Relaxed structures: amorphous Zr65Ti19Al16

A learned potential made each cell by melting and quenching, and DFT then relaxed it at 0 K.

A cell of the glass, with its volume free (16 Al, 19 Ti and 65 Zr atoms), relaxed in r2SCAN:
100
Lattice="12.8146 0 0 0 12.8146 0 0 0 12.8146" pbc="T T T"
Zr 3.261 7.12 0.208
Ti 1.776 9.763 0.203
Zr 1.766 2.159 0.39
Al 1.346 5.087 0.536
Ti 6.674 0.744 0.641
Zr 8.504 7.732 0.633
Zr 0.859 12.107 0.57
Zr 9.235 1.933 0.713
Zr 11.621 3.876 0.938
Zr 7.229 10.597 0.929
Zr 11.463 9.536 0.963
Zr 4.244 11.847 1.122
Ti 11.029 6.564 1.239
Ti 5.713 8.02 1.298
Zr 6.267 5.116 1.524
Ti 12.389 1.382 2.217
Zr 4.466 2.27 2.15
Zr 10.5 12.134 2.184
Al 3.457 9.316 2.312
Ti 3.411 5.113 2.385
Ti 9.162 4.666 2.49
Zr 0.951 7.209 2.536
Al 7.261 2.631 2.662
Al 2.167 0.587 2.99
Zr 0.826 10.81 3.098
Zr 1.278 3.379 3.231
Ti 8.93 9.877 3.328
Zr 7.526 12.507 3.325
Zr 7.769 6.97 3.453
Zr 11.077 8.059 3.649
Ti 6.198 9.548 3.599
Zr 9.992 2.023 3.736
Zr 11.497 4.852 3.987
Zr 4.581 7.253 3.951
Zr 4.386 11.729 3.977
Zr 5.273 4.39 4.456
Al 5.738 1.533 4.578
Zr 2.195 8.926 4.943
Zr 12.785 0.944 5.082
Zr 2.254 5.683 5.084
Zr 8.202 3.73 5.226
Zr 3.045 2.142 5.35
Al 9.542 6.246 5.542
Zr 10.112 12.022 5.52
Al 7.285 10.83 5.737
Zr 2.236 11.884 5.69
Ti 6.934 7.904 5.861
Zr 9.599 9.049 6.033
Zr 12.474 10.035 5.96
Al 7.847 0.974 6.069
Al 0.28 3.77 6.106
Zr 12.389 6.929 6.14
Ti 4.778 9.425 6.455
Zr 10.561 2.001 6.748
Al 4.811 6.179 6.69
Zr 5.194 12.512 6.824
Zr 5.528 2.947 7.022
Ti 7.391 5.515 7.279
Zr 2.858 4.28 7.709
Zr 10.451 4.555 7.69
Zr 2.463 7.405 7.708
Zr 12.666 12.31 7.849
Ti 7.46 9.308 8.087
Zr 2.132 10.402 8.056
Zr 2.778 0.822 8.226
Zr 9.704 7.325 8.33
Zr 7.937 2.77 8.523
Ti 0.302 5.421 8.514
Zr 0.218 2.545 8.607
Zr 7.832 12.19 8.56
Zr 10.266 10.369 8.723
Zr 12.679 8.322 8.922
Zr 5.33 7.607 9.132
Zr 4.952 10.557 9.21
Zr 10.594 0.53 9.478
Zr 5.285 4.652 9.56
Zr 5.494 1.255 9.662
Zr 8.079 5.847 10.143
Ti 2.894 2.799 10.266
Al 2.486 8.827 10.445
Ti 0.812 0.742 10.532
Zr 2.358 5.717 10.474
Zr 10.199 3.233 10.59
Zr 12.57 10.722 10.828
Al 8.156 1.034 10.945
Zr 11.218 5.815 10.862
Zr 7.294 9.112 10.943
Zr 2.987 11.937 10.963
Zr 10.287 8.556 11.099
Al 0.325 3.645 11.239
Ti 6.139 11.83 11.391
Al 5.845 6.49 11.826
Zr 6.769 3.26 11.912
Zr 9.512 11.45 11.869
Zr 0.338 7.478 12.087
Ti 4.621 9.646 12.056
Al 4.324 1.379 12.244
Zr 11.674 1.036 12.339
Ti 4.002 4.155 12.543
Al 9.102 4.923 12.689

A cell of the glass, with its volume free (16 Al, 19 Ti and 65 Zr atoms), relaxed in r2SCAN:
100
Lattice="12.8076 0 0 0 12.8076 0 0 0 12.8076" pbc="T T T"
Al 3.757 5.833 0.076
Al 11.634 8.69 0.118
Zr 10.904 5.806 0.228
Zr 3.079 8.587 0.22
Al 7.955 9.661 0.546
Al 5.305 10.42 0.506
Zr 2.158 11.753 0.523
Ti 9.645 1.015 0.754
Al 11.61 2.929 0.804
Al 6.361 4.889 0.755
Zr 1.547 3.848 0.974
Zr 11.839 11.743 1.41
Zr 9 3.909 1.545
Zr 6.65 1.889 1.641
Zr 8.329 6.92 1.814
Zr 3.221 1.346 1.925
Zr 1.022 9.185 2.045
Ti 8.775 11.888 2.152
Al 4.193 4.286 2.357
Zr 5.077 7.114 2.38
Ti 5.729 12.452 2.437
Zr 10.025 9.459 2.541
Ti 0.255 1.471 2.55
Ti 2.204 6.378 2.766
Zr 11.964 7.064 2.753
Zr 3.643 10.596 2.922
Ti 12.238 4.216 3.032
Zr 6.726 9.746 3.042
Al 1.09 11.781 3.412
Zr 10.317 1.96 3.557
Zr 6.938 4.35 3.704
Zr 1.928 3.384 3.972
Ti 11.139 11.863 4.054
Zr 9.854 5.193 4.308
Zr 4.927 2.407 4.373
Zr 7.687 0.947 4.475
Ti 2.875 0.497 4.744
Zr 6.87 7.164 4.672
Al 8.706 10.896 4.813
Zr 3.875 8.36 4.869
Zr 0.161 9.17 4.884
Ti 3.982 5.499 5.031
Zr 0.621 5.915 5.246
Zr 9.969 8.124 5.256
Zr 5.253 11.428 5.286
Ti 2.439 10.733 5.699
Zr 12.277 2.832 5.804
Zr 0.313 12.769 6.094
Ti 10.098 0.446 6.284
Ti 8.96 2.977 6.374
Zr 2.921 2.948 6.581
Zr 6.142 4.115 6.792
Zr 7.297 9.116 6.791
Zr 10.896 10.573 6.787
Zr 5.459 1.178 6.929
Zr 8.526 6.13 6.96
Ti 10.949 4.883 7.121
Al 5.245 7.025 7.099
Zr 7.502 11.876 7.141
Zr 2.313 7.463 7.248
Zr 12.102 7.657 7.459
Ti 2.97 12.547 7.543
Zr 4.445 9.814 7.792
Zr 0.87 4.855 8.135
Al 3.865 5.096 8.229
Zr 1.229 10.168 8.411
Al 9.457 8.475 8.493
Zr 10.921 2.435 8.718
Zr 7.789 1.369 8.795
Zr 1.2 1.885 8.774
Zr 8.282 4.061 9.101
Zr 12.052 12.456 9.064
Zr 9.24 11.315 9.302
Zr 7.022 6.992 9.406
Zr 4.344 2.398 9.549
Zr 5.513 12.294 9.461
Zr 10.569 5.927 9.861
Ti 11.458 9.731 9.953
Zr 3.704 7.382 10.076
Zr 6.895 9.79 10.133
Zr 0.515 7.487 10.176
Al 2.273 12.506 10.333
Ti 2.584 4.7 10.649
Zr 5.581 4.903 10.575
Zr 3.873 10.227 10.797
Al 9.658 0.814 10.905
Zr 12.764 3.856 10.966
Zr 9.247 8.225 11.396
Al 10.003 3.359 11.548
Zr 0.753 10.297 11.585
Al 2.203 1.975 11.692
Zr 7.194 2.507 11.665
Ti 8.342 5.574 11.767
Zr 12.409 0.73 11.894
Ti 10.166 11.179 12.2
Zr 7.398 12.227 12.187
Zr 4.622 0.388 12.327
Zr 6.049 7.704 12.293
Ti 4.396 3.187 12.503
Zr 0.924 6.512 12.8

A cell of the glass, with its volume free (16 Al, 19 Ti and 65 Zr atoms), relaxed in r2SCAN:
100
Lattice="12.7988 0 0 0 12.7988 0 0 0 12.7988" pbc="T T T"
Ti 6.83 2.582 0.039
Ti 10.408 4.871 0.13
Zr 1.111 8.395 0.733
Zr 9.088 10.087 0.693
Zr 10.929 7.601 0.919
Al 11.958 10.602 0.939
Zr 3.455 10.977 1.091
Ti 0.685 0.237 1.434
Al 11.575 2.632 1.353
Ti 2.26 2.681 1.389
Zr 0.313 5.311 1.365
Zr 4.314 0.928 1.749
Zr 7.94 5.164 1.728
Zr 7.113 12.76 1.689
Zr 3.358 5.546 1.782
Zr 10.345 0.018 1.854
Zr 5.838 7.544 2.139
Zr 8.615 2.396 2.309
Zr 5.642 3.503 2.305
Ti 10.784 5.183 2.899
Zr 3.051 8.344 3.013
Zr 8.647 7.657 3.206
Zr 1.076 10.652 3.23
Zr 7.197 10.391 3.261
Ti 0.563 3.04 3.416
Zr 10.468 10.146 3.394
Zr 12.676 7.833 3.51
Zr 2.211 0.73 3.806
Al 1.545 5.621 3.99
Zr 3.528 3.397 4.134
Zr 4.133 11.176 4.174
Zr 10.796 2.456 4.267
Al 12.166 12.727 4.253
Zr 5.711 0.897 4.477
Zr 6.415 5.717 4.513
Zr 9.022 12.744 4.813
Zr 7.595 2.867 4.989
Al 9.307 5.072 5.249
Zr 5.692 8.719 5.355
Zr 12.129 4.878 5.457
Zr 3.585 6.685 5.464
Al 10.613 7.474 5.473
Ti 8.706 9.526 5.606
Al 2.246 9.472 5.655
Zr 11.872 10.07 5.902
Al 6.688 11.363 5.99
Al 1.444 11.972 6.157
Zr 0.471 2.079 6.328
Zr 0.618 7.318 6.521
Zr 5.173 3.785 6.649
Zr 3.397 1.392 6.702
Zr 2.304 4.444 6.673
Ti 8.04 7.119 6.682
Zr 11.389 12.672 7.117
Zr 10.315 2.806 7.156
Zr 6.826 1.151 7.434
Zr 4.199 11.521 7.463
Al 8.875 11.421 7.628
Ti 5.37 6.66 7.737
Zr 7.792 4.184 7.86
Ti 3.657 8.77 7.887
Zr 10.493 5.915 8.046
Zr 10.24 8.874 8.235
Zr 6.694 9.371 8.176
Zr 0.859 10.067 8.408
Zr 0.25 4.721 8.568
Ti 2.664 6.388 8.74
Zr 1.655 12.763 9.101
Al 12.706 7.506 9.163
Zr 9.416 0.985 9.298
Ti 12.197 1.583 9.274
Zr 7.905 6.892 9.294
Ti 4.482 1.035 9.512
Zr 2.434 2.97 9.493
Zr 6.695 11.89 9.626
Zr 5.228 4.271 9.722
Ti 10.942 11.406 9.659
Ti 7.115 1.94 10.316
Zr 10.817 3.803 10.312
Zr 5.185 7.693 10.358
Zr 3.815 10.764 10.479
Al 1.995 8.333 10.584
Al 8.609 9.653 10.581
Al 10.22 6.759 10.885
Zr 8.08 4.674 11.112
Zr 11.599 9.274 11.219
Zr 2.771 5.394 11.513
Ti 12.792 6.232 11.492
Zr 1.234 10.94 11.802
Zr 11.821 0.306 11.931
Zr 0.546 3.122 11.916
Zr 8.629 12.434 11.876
Al 5.4 0.139 11.984
Ti 2.425 0.708 11.981
Ti 4.175 2.884 12.062
Ti 9.478 2.243 12.229
Al 5.564 5.428 12.618
Zr 7.85 7.431 12.553
Zr 6.302 10.153 12.577
Zr 3.931 8.131 12.7

A cell of the glass, with its volume free (16 Al, 19 Ti and 65 Zr atoms), relaxed in r2SCAN:
100
Lattice="12.8047 0 0 0 12.8047 0 0 0 12.8047" pbc="T T T"
Zr 6.021 3.425 0.132
Zr 4.487 8.449 0.303
Ti 1.83 7.262 0.356
Zr 11.712 8.963 0.503
Zr 6.543 10.845 0.487
Al 12.231 6.104 0.766
Zr 0.204 1.623 0.942
Zr 9.864 1.805 1.156
Al 8.715 4.512 1.2
Ti 3.856 5.482 1.228
Zr 5.209 0.628 1.335
Ti 9.132 9.837 1.824
Ti 3.734 10.904 1.816
Zr 9.598 7.081 2.209
Al 6.906 8.28 2.183
Zr 1.494 4.031 2.347
Zr 11.198 12.066 2.288
Zr 0.976 10.534 2.394
Zr 6.227 5.526 2.618
Al 4.365 3.045 2.672
Ti 8.219 12.49 2.666
Zr 11.194 4.247 2.848
Zr 7.379 2.478 2.936
Zr 0.773 7.267 2.921
Zr 2.54 0.468 3.031
Zr 4.012 8.164 3.151
Al 11.369 9.269 3.454
Zr 5.915 10.661 3.487
Ti 9.963 1.53 3.96
Zr 12.774 1.841 4.073
Zr 3.381 5.512 4.157
Zr 8.61 4.9 4.446
Zr 5.293 0.734 4.513
Zr 8.53 9.094 4.64
Ti 0.571 4.964 4.739
Zr 2.92 10.386 4.778
Zr 11.041 6.782 4.985
Zr 6.212 6.856 5.034
Zr 10.236 11.524 5.006
Al 5.775 3.748 5.055
Zr 2.766 2.837 5.27
Zr 0.263 11.852 5.262
Al 7.539 11.902 5.526
Zr 0.498 8.499 5.556
Zr 8.174 1.857 6.125
Zr 11.082 3.857 6.2
Zr 5.8 9.63 6.163
Zr 3.08 0.089 6.307
Zr 3.32 7.595 6.328
Al 11.082 0.979 6.413
Zr 8.683 7.114 6.987
Ti 4.098 4.897 7.087
Zr 10.821 9.745 7.268
Zr 0.78 2.018 7.399
Zr 1.131 5.231 7.355
Zr 7.371 4.464 7.476
Zr 1.36 10.576 7.505
Zr 5.038 2.281 7.581
Ti 11.78 7.098 7.84
Al 5.774 7.077 7.926
Zr 5.903 12.29 7.905
Ti 9.089 12.378 7.917
Al 1.397 7.97 8.407
Zr 4.158 9.727 8.368
Ti 10.297 2.202 8.639
Zr 7.465 9.528 8.627
Zr 12.095 12.386 8.709
Zr 10.016 5.093 8.878
Zr 3.003 0.275 9.214
Zr 7.539 1.788 9.204
Ti 3.289 6.271 9.259
Zr 2.69 3.428 9.443
Ti 12.47 3.814 9.428
Al 9.953 8.098 9.514
Zr 5.586 4.364 9.884
Ti 7.769 6.567 9.886
Al 9.979 10.797 10.05
Ti 1.806 11.062 10.208
Zr 12.489 9.348 10.304
Zr 0.249 6.453 10.533
Al 5.52 7.984 10.489
Al 7.532 11.862 10.494
Ti 2.721 8.459 10.646
Zr 0.63 1.543 10.811
Zr 10.195 0.861 10.99
Zr 5.162 1.182 10.954
Zr 4.688 10.834 10.978
Zr 8.493 3.694 11.173
Ti 3.99 5.75 11.732
Zr 8.273 8.958 11.73
Zr 9.974 6.437 11.883
Zr 11.268 3.696 12.214
Zr 1.335 4.402 12.219
Zr 12.297 11.775 12.203
Al 7.595 0.931 12.503
Al 1.798 9.91 12.626
Zr 2.632 12.65 12.591
Ti 3.238 2.667 12.666
Zr 6.893 6.407 12.685
Ti 9.358 11.598 12.794

A cell of the glass, with its volume free (16 Al, 19 Ti and 65 Zr atoms), relaxed in r2SCAN:
100
Lattice="12.8092 0 0 0 12.8092 0 0 0 12.8092" pbc="T T T"
Ti 2.569 2.147 0.239
Ti 0.198 3.567 0.158
Zr 11.287 1.312 0.366
Ti 3.527 10.37 0.358
Ti 8.725 2.939 0.486
Al 11.286 8.02 0.504
Ti 5.648 8.536 0.652
Ti 12.087 11.069 0.715
Al 6.603 1.031 1.046
Zr 9.16 11.852 0.959
Zr 5.039 3.476 1.059
Zr 7.143 5.804 1.159
Zr 8.545 9.04 1.423
Zr 1.617 8.254 1.537
Al 4.258 6.494 1.598
Zr 2.171 4.496 1.797
Zr 3.786 0.173 1.89
Zr 6.222 11.091 1.943
Zr 12.588 6.12 2.358
Zr 9.792 6.341 2.442
Al 1.511 11.08 2.38
Ti 8.901 1.176 2.589
Zr 0.848 1.306 2.562
Zr 10.992 3.402 2.647
Al 11.196 12.585 2.856
Zr 3.903 9.322 3.019
Zr 11.505 9.424 3.01
Zr 7.555 3.349 3.172
Zr 6.409 7.941 3.448
Zr 3.579 2.411 3.711
Ti 6.39 0.535 3.833
Zr 5.195 4.819 3.799
Zr 2.586 6.376 4.093
Zr 8.841 11.272 4.119
Al 0.763 3.877 4.416
Al 9.21 8.449 4.476
Zr 1.193 8.877 4.499
Ti 7.773 5.885 4.586
Zr 3.321 12.024 4.719
Al 5.91 10.714 4.788
Zr 0.146 11.841 4.911
Zr 11.791 6.486 4.989
Zr 11.693 1.62 5.065
Ti 8.679 1.47 5.304
Zr 9.835 4.015 5.604
Ti 3.906 8.978 5.895
Ti 3.193 4.175 6.018
Zr 11.666 9.339 6.126
Zr 5.035 1.511 6.246
Ti 6.962 3.787 6.15
Zr 5.147 6.37 6.18
Zr 1.861 1.639 6.348
Al 10.415 12.197 6.415
Zr 6.884 8.734 6.624
Zr 9.359 6.771 6.733
Zr 1.808 6.812 6.844
Zr 7.33 12.316 6.796
Ti 9.094 9.997 7.071
Zr 1.731 10.579 7.06
Zr 12.493 4.041 7.239
Ti 10.407 1.91 7.61
Zr 4.402 11.431 7.681
Al 11.919 7.122 7.927
Zr 12.718 0.159 8.045
Zr 5.04 3.487 8.363
Ti 4.575 8.583 8.443
Al 2.177 3.745 8.472
Zr 7.031 5.766 8.495
Zr 7.867 2.395 8.614
Zr 11.798 9.976 8.991
Al 6.864 10.348 8.994
Zr 10.217 5.046 9.073
Zr 3.743 6.071 9.15
Ti 1.749 8.526 9.125
Zr 9.29 12.134 9.081
Zr 8.895 8.097 9.202
Zr 5.901 0.327 9.341
Zr 2.936 1.089 9.435
Zr 0.637 5.711 9.815
Al 1.597 11.32 9.819
Zr 0.32 2.502 10.195
Zr 10.29 2.477 10.517
Ti 4.123 10.231 10.483
Al 11.359 7.464 10.671
Zr 6.27 8.011 10.742
Zr 11.676 12.379 10.863
Zr 5.717 2.678 11.143
Zr 8.014 4.63 11.084
Zr 2.728 4.115 11.304
Zr 8.117 0.676 11.45
Zr 9.929 9.945 11.435
Al 5.262 5.556 11.711
Zr 3.154 7.57 11.663
Zr 0.658 9.31 11.684
Zr 4.458 0 11.906
Zr 6.886 10.713 11.858
Ti 8.819 7.242 12.024
Zr 10.758 5.027 12.318
Zr 1.428 12.63 12.422
Al 0.659 6.291 12.507

A cell of the glass, with its volume free (16 Al, 19 Ti and 65 Zr atoms), relaxed in r2SCAN:
100
Lattice="12.8155 0 0 0 12.8155 0 0 0 12.8155" pbc="T T T"
Ti 7.294 6.49 0.004
Zr 1.36 2.657 0.095
Zr 9.048 9.172 0.066
Ti 4.957 1.375 0.307
Zr 4.138 7.753 0.266
Zr 0.76 7.817 0.485
Al 4.575 11.167 0.676
Zr 8.909 1.376 0.815
Al 11.422 2.608 1.021
Ti 10.92 7.47 1.078
Ti 9.753 11.614 1.198
Ti 12.391 10.39 1.316
Zr 9.434 4.755 1.364
Zr 2.264 12.77 1.414
Zr 6.424 9.217 1.723
Zr 6.726 3.327 1.756
Zr 3.564 3.787 1.753
Zr 12.656 5.171 1.837
Zr 6.902 12.383 2.097
Zr 5.654 6.178 2.249
Al 8.424 7.285 2.375
Zr 2.484 9.686 2.425
Zr 11.958 0.205 2.662
Zr 0.927 2.445 2.863
Zr 4.33 1.411 3.138
Zr 2.413 6.23 3.089
Zr 9.998 9.548 3.237
Zr 12.806 8.056 3.521
Zr 10.236 2.969 3.626
Zr 4.702 11.233 3.856
Ti 7.365 1.836 4.005
Zr 10.422 6.36 4.148
Al 7.449 10.451 4.166
Zr 9.478 12.487 4.187
Ti 7.99 4.863 4.28
Zr 5.037 4.568 4.448
Ti 12.504 10.959 4.421
Zr 4.441 8.085 4.457
Zr 2.036 12.654 4.489
Al 12.686 4.616 4.598
Zr 2.426 3.36 4.975
Zr 7.409 7.7 4.99
Zr 12.389 1.507 5.484
Zr 1.891 9.191 5.566
Zr 4.282 1.292 5.977
Al 2.848 6.115 6.026
Zr 11.386 9.058 6.028
Al 9.368 1.733 6.149
Zr 6.956 12.66 6.123
Al 5.969 9.86 6.242
Ti 10.524 4.192 6.34
Zr 6.821 3.058 6.487
Al 10.992 12.163 6.632
Zr 12.725 6.681 6.722
Zr 8.768 10.153 6.764
Zr 9.13 6.43 6.932
Ti 0.848 11.663 6.996
Zr 3.832 11.339 7.136
Zr 5.92 5.855 7.17
Zr 0.636 3.859 7.314
Zr 3.846 3.763 7.744
Zr 3.869 8.289 7.849
Zr 2.188 1.19 8.176
Ti 11.325 2.195 8.18
Zr 6.991 8.202 8.318
Ti 5.212 1.118 8.509
Zr 8.987 0.128 8.578
Ti 8.755 3.24 8.591
Zr 0.797 9.159 8.572
Al 11.007 10.632 8.645
Al 10.822 8.025 8.699
Zr 2.045 5.93 8.902
Zr 6.469 11.137 8.95
Zr 11.02 4.983 9.086
Al 6.14 3.74 9.355
Al 7.73 5.792 9.466
Ti 2.409 11.358 9.512
Zr 12.531 12.712 9.576
Al 8.887 9.737 9.951
Zr 0.616 3.114 10.223
Zr 4.848 6.328 10.218
Ti 12.683 6.931 10.542
Zr 4.526 9.71 10.697
Zr 7.054 1.365 10.817
Zr 3.844 2.853 10.775
Ti 2.296 8.021 10.841
Zr 10.378 2.093 10.89
Ti 4.575 12.537 10.947
Zr 9.681 6.894 11.133
Al 2.049 0.628 11.162
Ti 9.961 11.974 11.154
Ti 6.86 8.42 11.288
Zr 11.859 9.696 11.257
Zr 8.014 3.993 11.633
Zr 7.179 11.379 12.007
Zr 11.781 4.813 12.097
Zr 2.282 5.366 12.088
Zr 1.913 10.673 12.187
Zr 12.31 0.082 12.535
Al 5.247 4.668 12.471
